Relaxed point defects in Mo6Ti18N23 (Pmmm)

Each is one defect in a periodic cell, named by the atoms that it adds and removes. Nearby atoms may have rearranged, and its site needn't be the most stable one. Unless it was free, the lattice is the bulk crystal's, which may come from another functional.

One N vacancy (Mo12N45Ti36), relaxed in r2SCAN:
93
Lattice="-5.9913 0 -8.4585 -5.9913 0 8.4585 5.9913 9.0315 0" pbc="T T T"
Ti -5.982 0.017 -6.389
Ti -2.996 3.009 -6.36
Ti -2.996 5.965 -6.408
N -4.485 1.509 -6.302
N -4.506 4.51 -6.313
N -1.486 4.51 -6.313
N -1.502 7.531 -6.316
N -5.991 0.001 -4.229
N -2.996 0.002 -4.224
Ti -7.49 1.513 -4.228
Ti -4.493 1.513 -4.23
N -5.991 3.016 -4.229
N -2.996 3.016 -4.224
Ti -4.491 4.526 -4.245
Ti -1.501 4.526 -4.245
N -2.996 6.032 -4.23
N 0 6.019 -4.229
Ti -1.496 7.522 -4.234
Ti 1.496 7.522 -4.224
N -7.497 1.509 -2.157
N -4.498 1.508 -2.15
N -1.493 1.508 -2.15
N -4.493 4.52 -2.155
N -1.498 4.52 -2.155
N -4.486 7.545 -2.151
N -1.505 7.545 -2.151
Ti -8.987 0.017 -2.066
Ti -6.001 0.017 -2.069
Ti -2.996 0.007 -2.071
Ti -6.017 2.989 -2.051
Ti 0.025 2.989 -2.051
Ti -5.978 6.065 -2.054
Ti -0.013 6.065 -2.054
N 1.502 7.531 -2.143
Ti -2.996 3.04 -2.047
Ti -2.996 6.006 -2.049
N -8.987 0.02 0
Mo -4.655 1.342 0
Mo -1.336 1.342 0
Mo -10.542 1.52 0
Mo -7.432 1.52 0
N -2.996 2.797 0
N -5.918 3.087 0
N -0.073 3.087 0
Mo -7.644 4.402 0
Mo 1.652 4.402 0
Mo -4.286 4.529 0
Mo -1.705 4.529 0
N -5.991 5.939 0
N 0 5.939 0
N 2.996 6.101 0
N -2.996 6.251 0
Mo 1.339 7.64 0
Mo 4.652 7.64 0
Mo -4.66 7.682 0
Mo -1.331 7.682 0
N 2.996 9.002 0
Ti -2.996 3.04 2.047
Ti -2.996 6.006 2.049
Ti -8.987 0.017 2.066
Ti -6.001 0.017 2.069
Ti -2.996 0.007 2.071
Ti -6.017 2.989 2.051
Ti 0.025 2.989 2.051
Ti -5.978 6.065 2.054
Ti -0.013 6.065 2.054
N 1.502 7.531 2.143
N -7.497 1.509 2.157
N -4.498 1.508 2.15
N -1.493 1.508 2.15
N -4.493 4.52 2.155
N -1.498 4.52 2.155
N -4.486 7.545 2.151
N -1.505 7.545 2.151
N -5.991 0.001 4.229
N -2.996 0.002 4.224
Ti -7.49 1.513 4.228
Ti -4.493 1.513 4.23
N -5.991 3.016 4.229
N -2.996 3.016 4.224
Ti -4.491 4.526 4.245
Ti -1.501 4.526 4.245
N -2.996 6.032 4.23
N 0 6.019 4.229
Ti -1.496 7.522 4.234
Ti 1.496 7.522 4.224
N -4.485 1.509 6.302
N -4.506 4.51 6.313
N -1.486 4.51 6.313
N -1.502 7.531 6.316
Ti -5.982 0.017 6.389
Ti -2.996 3.009 6.36
Ti -2.996 5.965 6.408
